Relaxed structures from a DFT study of the aqueous cleavage of the Si-O bond of Si(OH)3-OB(OH)3⁻ (a cluster model of borosilicate glass) by acid hydrolysis with H3O⁺; 3 further explicit waters

They can include metastable forms and fragments. Learned potentials proposed many of the starting structures.

The reactants' complex (1 B, 15 H, 11 O and 1 Si atoms, singlet), relaxed in B3LYP-D4 in a continuum of water:
28
pbc="F F F"
O -0.449 2.456 0.109
B -0.439 1.089 0.591
O -0.932 0.901 1.943
O -1.448 0.291 -0.35
O 0.882 0.557 0.449
Si 1.762 -0.756 0.141
O 3.327 -0.332 -0.133
O 1.257 -1.517 -1.217
O 1.759 -1.811 1.392
O -0.29 0.181 -2.728
O -0.599 -1.636 2.742
O -1.92 -2.157 0.419
O 0.637 2.669 -2.379
H -1.316 2.877 0.198
H -1.799 1.307 2.085
H -1.637 -0.664 -0.06
H 3.831 0.031 0.611
H 0.757 -0.979 -1.873
H 0.943 -1.837 1.95
H -0.746 0.028 -3.57
H -1.135 0.253 -1.302
H 0.099 1.098 -2.765
H -0.755 -1.833 3.677
H -0.775 -0.665 2.61
H -1.396 -2.771 -0.119
H -1.494 -2.166 1.31
H 1.6 2.719 -2.28
H 0.279 2.667 -1.453

The products' complex (1 B, 15 H, 11 O and 1 Si atoms, singlet), relaxed in B3LYP-D4 in a continuum of water:
28
pbc="F F F"
O -1.847 0.754 -0.038
B -0.874 1.814 -0.658
O -0.066 2.318 0.445
O -1.667 2.796 -1.347
O -0.046 1.072 -1.6
Si 2.391 -0.228 0.7
O 3.933 -0.769 0.639
O 1.499 -0.759 -0.56
O 2.396 1.398 0.779
O 1.722 -0.926 2.036
O -1.063 -0.959 1.772
O -2.539 -1.163 -1.673
O -0.553 -2.606 -0.446
H -2.203 0.089 -0.713
H -0.532 2.926 1.035
H -2.155 3.366 -0.737
H 4.528 -0.413 -0.038
H 0.916 -0.068 -1.009
H 1.501 1.834 0.693
H -0.12 -0.875 2.032
H 2.134 -0.771 2.899
H 0.466 1.672 -2.161
H -1.467 0.184 0.711
H -1.048 -1.719 1.151
H -3.406 -1.556 -1.487
H -1.877 -1.804 -1.315
H 0.275 -2.076 -0.522
H -0.3 -3.53 -0.59

An intermediate (1 B, 15 H, 11 O and 1 Si atoms, singlet), relaxed in B3LYP-D4 in a continuum of water:
28
pbc="F F F"
O -0.099 -0.436 2.412
B 0.463 -1.56 1.68
O 0.678 -2.769 2.421
O 1.675 -1.183 0.956
O -0.67 -1.842 0.616
Si -1.17 -0.697 -0.745
O 0.327 -0.684 -1.441
O -1.522 0.503 0.34
O -2.309 -1.813 -1.183
O -1.726 0.42 -2.168
O -0.234 2.436 -2.636
O 0.209 2.726 -0.008
O 2.522 1.406 0.717
H 0.591 0.137 2.774
H -0.055 -2.947 3.027
H 2.325 -1.9 0.932
H 1.026 -0.934 -0.8
H -1.17 0.302 1.244
H -2.769 -1.671 -2.022
H -0.694 -2.781 0.374
H -1.114 1.223 -2.394
H -2.637 0.755 -2.135
H 0.059 2.633 -1.702
H 0.571 2.185 -3.116
H -0.467 2.037 0.17
H 1.056 2.299 0.267
H 2.25 0.465 0.85
H 2.886 1.687 1.569
